Relaxed crystal structures

VOSe (P21/m), relaxed in r2SCAN+rVV10:
{"group": "P2_1/m", "cell": {"a": 5.311, "b": 3.147, "c": 10.748, "beta": 90.09}, "sites": [["V", "2e", 0.2415, 0.25, 0.0152], ["V", "2e", 0.2508, 0.25, 0.5], ["O", "2e", 0.5869, 0.25, 0.9179], ["O", "2e", 0.9326, 0.25, 0.0841], ["Se", "2e", 0.5847, 0.25, 0.3461], ["Se", "2e", 0.9157, 0.25, 0.653]]}

VOSe (C2/m), relaxed in r2SCAN+rVV10:
{"group": "C2/m", "cell": {"a": 15.22, "b": 3.345, "c": 3.823, "beta": 104.11}, "sites": [["V", "4i", 0.1882, 0.5, 0.1762], ["O", "4i", 0.2705, 0, 0.269], ["Se", "4i", 0.0704, 0, 0.2332]]}

VOSe (Pnma), relaxed in r2SCAN+rVV10:
{"group": "Pbnm", "cell": {"a": 5.102, "b": 11.064, "c": 3.095}, "sites": [["V", "4c", 0.0544, 0.1712, 0.25], ["O", "4c", 0.1343, 0.7665, 0.25], ["Se", "4c", 0.7374, -0.0147, 0.25]]}

VOSe (P2/m), relaxed in r2SCAN+rVV10:
{"group": "P2/m", "cell": {"a": 5.822, "b": 6.445, "c": 30.285, "beta": 94.39}, "sites": [["V", "1a", 0, 0, 0], ["V", "1d", 0.5, 0, 0], ["V", "2n", 0.2538, 0.5, 0.0088], ["V", "2n", -0.0043, 0.5, 0.1087], ["V", "2n", 0.5101, 0.5, 0.1186], ["V", "2m", 0.2799, 0, 0.1011], ["V", "2m", 0.7805, 0, 0.1015], ["V", "2m", 0.4403, 0, 0.2911], ["V", "2n", 0.4408, 0.5, 0.291], ["V", "4o", 0.9132, 0.2502, 0.2904], ["V", "1g", 0.5, 0, 0.5], ["V", "1h", 0.5, 0.5, 0.5], ["V", "2k", 0, 0.25, 0.5], ["O", "2i", 0, 0.3024, 0], ["O", "2j", 0.5, 0.3034, 0], ["O", "2m", 0.2654, 0, 0.0433], ["O", "2m", 0.7657, 0, 0.0442], ["O", "4o", 0.0353, 0.1907, 0.1139], ["O", "4o", 0.5316, 0.1902, 0.1132], ["O", "2n", 0.2755, 0.5, 0.0678], ["O", "2n", 0.7956, 0.5, 0.066], ["O", "2n", 0.2987, 0.5, 0.1513], ["O", "2n", 0.7859, 0.5, 0.1487], ["Se", "2m", 0.0762, 0, 0.2393], ["Se", "2n", 0.0777, 0.5, 0.2406], ["Se", "4o", 0.5734, 0.2498, 0.2369], ["Se", "2m", 0.7808, 0, 0.3443], ["Se", "2n", 0.7801, 0.5, 0.3443], ["Se", "4o", 0.2772, 0.2499, 0.3415], ["Se", "2m", 0.1479, 0, 0.4477], ["Se", "2n", 0.1479, 0.5, 0.4477], ["Se", "4o", 0.6476, 0.25, 0.4477]]}

VOSe (P1), relaxed in r2SCAN+rVV10:
{"group": "P1", "cell": {"a": 5.724, "b": 5.689, "c": 40.313, "alpha": 90.79, "beta": 89.29, "gamma": 120.23}, "sites": [["V", "1a", 0.015, 0.02, 0.001], ["V", "1a", 0.5205, 0.0419, -0.0025], ["V", "1a", 0.0057, 0.5067, 0.0487], ["V", "1a", 0.5277, 0.5474, 0.0541], ["V", "1a", 0.0357, 0.0859, 0.1081], ["V", "1a", 0.5368, 1.0781, 0.1074], ["V", "1a", 0.0236, 0.5751, 0.1584], ["V", "1a", 0.5325, 0.5712, 0.1596], ["V", "1a", 0.0226, 0.0799, 0.2104], ["V", "1a", 0.5288, 0.0752, 0.2102], ["V", "1a", 0.0264, 0.5881, 0.2601], ["V", "1a", 0.5357, 0.6062, 0.2641], ["O", "1a", 0.3134, 0.0952, 0.9715], ["O", "1a", 0.794, 0.0977, 0.9728], ["O", "1a", 0.1602, 0.8024, 0.0178], ["O", "1a", 0.6474, 0.7945, 0.0175], ["O", "1a", 0.1562, 0.3097, 0.0249], ["O", "1a", 0.6565, 0.3207, 0.0248], ["O", "1a", 0.3557, 0.6923, 0.0722], ["O", "1a", 0.8363, 0.6964, 0.0723], ["O", "1a", 0.3555, 0.218, 0.0798], ["O", "1a", 0.8527, 0.2091, 0.0798], ["O", "1a", 0.1766, 0.8725, 0.1257], ["O", "1a", 0.6856, 0.8769, 0.127], ["O", "1a", 0.1826, 0.3751, 0.1343], ["O", "1a", 0.6779, 0.3723, 0.1341], ["O", "1a", 0.3699, 0.7547, 0.1808], ["O", "1a", 0.8667, 0.7604, 0.1818], ["O", "1a", 0.3664, 0.2532, 0.1888], ["O", "1a", 0.8687, 0.2615, 0.1882], ["O", "1a", 0.1725, 0.8748, 0.2356], ["O", "1a", 0.6752, 0.8816, 0.2364], ["O", "1a", 0.1688, 0.3644, 0.2439], ["O", "1a", 0.6635, 0.3638, 0.2438], ["O", "1a", 0.3235, 0.6682, 0.2892], ["O", "1a", 0.8057, 0.6688, 0.2892], ["V", "1a", -0.014, 0.1943, 0.3959], ["V", "1a", 0.3154, 0.8626, 0.3957], ["V", "1a", 0.6459, 0.5304, 0.3957], ["Se", "1a", 0.3176, 0.1925, 0.356], ["Se", "1a", -0.0175, 0.5247, 0.3571], ["Se", "1a", 0.6511, 0.8614, 0.3567], ["Se", "1a", 0.6479, 0.1991, 0.4346], ["Se", "1a", -0.0194, 0.8641, 0.435], ["Se", "1a", 0.3141, 0.5324, 0.435], ["V", "1a", -0.0225, 0.207, 0.5523], ["V", "1a", 0.3105, 0.8738, 0.5523], ["V", "1a", 0.6435, 0.5405, 0.5523], ["Se", "1a", 0.312, 0.2042, 0.5132], ["Se", "1a", -0.0215, 0.5375, 0.5132], ["Se", "1a", 0.6453, 0.871, 0.5132], ["Se", "1a", 0.6424, 0.21, 0.5914], ["Se", "1a", -0.0243, 0.8765, 0.5914], ["Se", "1a", 0.309, 0.5433, 0.5914], ["V", "1a", -0.0279, 0.2185, 0.7087], ["V", "1a", 0.3055, 0.8852, 0.7087], ["V", "1a", 0.6382, 0.5518, 0.7087], ["Se", "1a", 0.3067, 0.2156, 0.6696], ["Se", "1a", -0.0267, 0.549, 0.6696], ["Se", "1a", 0.6401, 0.8824, 0.6696], ["Se", "1a", 0.6373, 0.2215, 0.7478], ["Se", "1a", -0.0295, 0.8879, 0.7478], ["Se", "1a", 0.3037, 0.5547, 0.7478], ["V", "1a", -0.0314, 0.2301, 0.8653], ["V", "1a", 0.3032, 0.8976, 0.8653], ["V", "1a", 0.6285, 0.5624, 0.8651], ["Se", "1a", 0.301, 0.2261, 0.826], ["Se", "1a", -0.0317, 0.5608, 0.8264], ["Se", "1a", 0.6355, 0.8945, 0.826], ["Se", "1a", 0.6335, 0.2347, 0.9041], ["Se", "1a", -0.0353, 0.8978, 0.9041], ["Se", "1a", 0.298, 0.5661, 0.905]]}

VOSe (C2/m), relaxed in r2SCAN+rVV10:
{"group": "C2/m", "cell": {"a": 13.32, "b": 3.12, "c": 55.492, "beta": 98.73}, "sites": [["V", "2a", 0, 0, 0], ["V", "4i", 0.0407, 0, 0.0817], ["V", "4i", 0.8623, 0.5, 0.0395], ["V", "4i", 0.6789, 0, 0.0422], ["V", "4i", 0.9312, 0.5, 0.127], ["V", "4i", 0.7456, 0, 0.1173], ["V", "4i", 0.1269, 0, 0.1609], ["V", "4i", 0.1457, 0.5, 0.2256], ["V", "4i", 0.197, 0, 0.2763], ["V", "4i", 0.2803, 0.5, 0.3382], ["V", "4i", 0.3433, 0, 0.3867], ["V", "4i", 0.4326, 0.5, 0.4481], ["V", "2d", 0, 0.5, 0.5], ["O", "4i", 0.8075, 0, 0.0573], ["O", "4i", 0.7382, 0.5, 0.0239], ["O", "4i", 0.9181, 0, 0.0246], ["O", "4i", 0.6301, 0.5, 0.0575], ["O", "4i", 0.9711, 0.5, 0.067], ["O", "4i", 0.5744, 0, 0.0158], ["O", "4i", 0.8696, 0, 0.1403], ["O", "4i", 0.8084, 0.5, 0.1049], ["O", "4i", 0.9846, 0, 0.1093], ["O", "4i", 0.6943, 0.5, 0.1365], ["O", "4i", 0.0438, 0.5, 0.1527], ["O", "4i", 0.632, 0, 0.0966], ["Se", "4i", 0.2397, 0.5, 0.1875], ["Se", "4i", 0.0259, 0, 0.2028], ["Se", "4i", 0.2845, 0, 0.2402], ["Se", "4i", 0.0586, 0.5, 0.2625], ["Se", "4i", 0.333, 0.5, 0.2951], ["Se", "4i", 0.144, 0, 0.3192], ["Se", "4i", 0.4211, 0, 0.3489], ["Se", "4i", 0.202, 0.5, 0.3759], ["Se", "4i", 0.4807, 0.5, 0.4048], ["Se", "4i", 0.2945, 0, 0.4301], ["Se", "4i", 0.571, 0, 0.4597], ["Se", "4i", 0.3592, 0.5, 0.4862]]}

VOSe (P21/m), relaxed in r2SCAN+rVV10:
{"group": "P2_1/m", "cell": {"a": 3.829, "b": 3.094, "c": 8.388, "beta": 90.7}, "sites": [["V", "2e", 0.7435, 0.25, 0.8891], ["O", "2e", 0.2491, 0.25, 0.9545], ["Se", "2e", 0.2493, 0.25, 0.3297]]}

VOSe (C2/m), relaxed in r2SCAN+rVV10:
{"group": "C2/m", "cell": {"a": 12.185, "b": 3.585, "c": 53.067, "beta": 90.81}, "sites": [["V", "4i", 0.7755, 0, 0.0265], ["V", "4i", 0.0724, 0, 0.0219], ["V", "4i", 0.6293, 0, 0.1413], ["V", "4i", 0.9278, 0, 0.138], ["V", "4i", 0.0773, 0, 0.0893], ["V", "4i", 0.7814, 0, 0.0939], ["V", "4i", 0.554, 0, 0.2046], ["V", "4i", 0.5868, 0.5, 0.2573], ["V", "4i", 0.6206, 0, 0.3112], ["V", "4i", 0.6573, 0.5, 0.3652], ["V", "4i", 0.6943, 0, 0.4192], ["V", "4i", 0.7314, 0.5, 0.4731], ["O", "4i", 0.7943, 0, 0.0573], ["O", "4i", 0.2457, 0, 0.0179], ["O", "4i", 0.9215, 0, 0.0151], ["O", "4i", 0.6095, 0, 0.0245], ["O", "4i", 0.6312, 0, 0.1722], ["O", "4i", 0.0983, 0, 0.133], ["O", "4i", 0.7746, 0, 0.1316], ["O", "4i", 0.4596, 0, 0.1401], ["O", "4i", 0.059, 0, 0.0586], ["O", "4i", 0.6071, 0, 0.0982], ["O", "4i", 0.9306, 0, 0.1005], ["O", "4i", 0.2435, 0, 0.0916], ["Se", "4i", 0.4244, 0.5, 0.1868], ["Se", "4i", 0.6874, 0.5, 0.2174], ["Se", "4i", 0.4519, 0, 0.2434], ["Se", "4i", 0.72, 0, 0.2715], ["Se", "4i", 0.4878, 0.5, 0.2977], ["Se", "4i", 0.7551, 0.5, 0.3253], ["Se", "4i", 0.5237, 0, 0.3518], ["Se", "4i", 0.7916, 0, 0.379], ["Se", "4i", 0.5604, 0.5, 0.4057], ["Se", "4i", 0.8285, 0.5, 0.4328], ["Se", "4i", 0.5973, 0, 0.4595], ["Se", "4i", 0.8656, 0, 0.4866]]}

VOSe (C2/m), relaxed in r2SCAN+rVV10:
{"group": "C2/m", "cell": {"a": 12.048, "b": 3.626, "c": 17.839, "beta": 91.4}, "sites": [["V", "4i", 0.7716, 0, 0.0738], ["V", "4i", 0.0685, 0, 0.0743], ["V", "4i", 0.7125, 0, 0.2638], ["V", "4i", 0.735, 0.5, 0.4213], ["O", "4i", 0.777, 0, 0.1671], ["O", "4i", 0.2371, 0, 0.0495], ["O", "4i", 0.9269, 0, 0.0527], ["O", "4i", 0.6048, 0, 0.0698], ["Se", "4i", 0.5722, 0.5, 0.2078], ["Se", "4i", 0.8396, 0.5, 0.3024], ["Se", "4i", 0.601, 0, 0.374], ["Se", "4i", 0.8686, 0, 0.4636]]}

VO2 (P21/c), relaxed in r2SCAN+rVV10:
{"group": "P2_1/c", "cell": {"a": 5.663, "b": 4.527, "c": 5.334, "beta": 122.09}, "sites": [["V", "4e", 0.2467, 0.9928, 0.014], ["O", "4e", 0.1024, 0.2037, 0.2061], ["O", "4e", 0.3998, 0.6966, 0.3025]]}

VO2 (C2/m), relaxed in r2SCAN+rVV10:
{"group": "C2/m", "cell": {"a": 11.95, "b": 3.657, "c": 6.405, "beta": 106.74}, "sites": [["V", "4i", 0.8058, 0, 0.7261], ["V", "4i", 0.8991, 0, 0.3067], ["O", "4i", 0.864, 0, 0.9927], ["O", "4i", 0.731, 0, 0.3436], ["O", "4i", 0.94, 0, 0.6299], ["O", "4i", 0.6359, 0, 0.707]]}

VOSe (C2/m), relaxed in HSE06+D3:
{"group": "C2/m", "cell": {"a": 11.918, "b": 3.637, "c": 17.507, "beta": 90.86}, "sites": [["V", "4i", 0.7647, 0, 0.075], ["V", "4i", 0.0655, 0, 0.0731], ["V", "4i", 0.706, 0, 0.2611], ["V", "4i", 0.7331, 0.5, 0.4207], ["O", "4i", 0.7857, 0, 0.1697], ["O", "4i", 0.2344, 0, 0.0492], ["O", "4i", 0.9269, 0, 0.0506], ["O", "4i", 0.6067, 0, 0.0739], ["Se", "4i", 0.5688, 0.5, 0.2143], ["Se", "4i", 0.8371, 0.5, 0.304], ["Se", "4i", 0.5995, 0, 0.3791], ["Se", "4i", 0.8687, 0, 0.4607]]}

VOSe (P21/c), relaxed in r2SCAN+rVV10:
{"group": "P2_1/c", "cell": {"a": 21.087, "b": 6.442, "c": 5.733, "beta": 92.5}, "sites": [["V", "4e", 0.0617, 0.2501, 0.2604], ["V", "4e", 0.0906, 0.7506, 0.502], ["V", "4e", 0.3459, 0.1257, 0.893], ["V", "4e", 0.3461, 0.6252, 0.8937], ["O", "4e", 0.0206, 0.7501, 0.2525], ["O", "4e", 0.0824, 0.0617, 0.0145], ["O", "4e", 0.082, 0.0612, 0.5144], ["O", "4e", 0.1399, 0.7498, 0.2743], ["Se", "4e", 0.2695, 0.1242, 0.5491], ["Se", "4e", 0.2708, 0.6238, 0.5501], ["Se", "4e", 0.4219, 0.1249, 0.5739], ["Se", "4e", 0.4221, 0.6246, 0.5738]]}
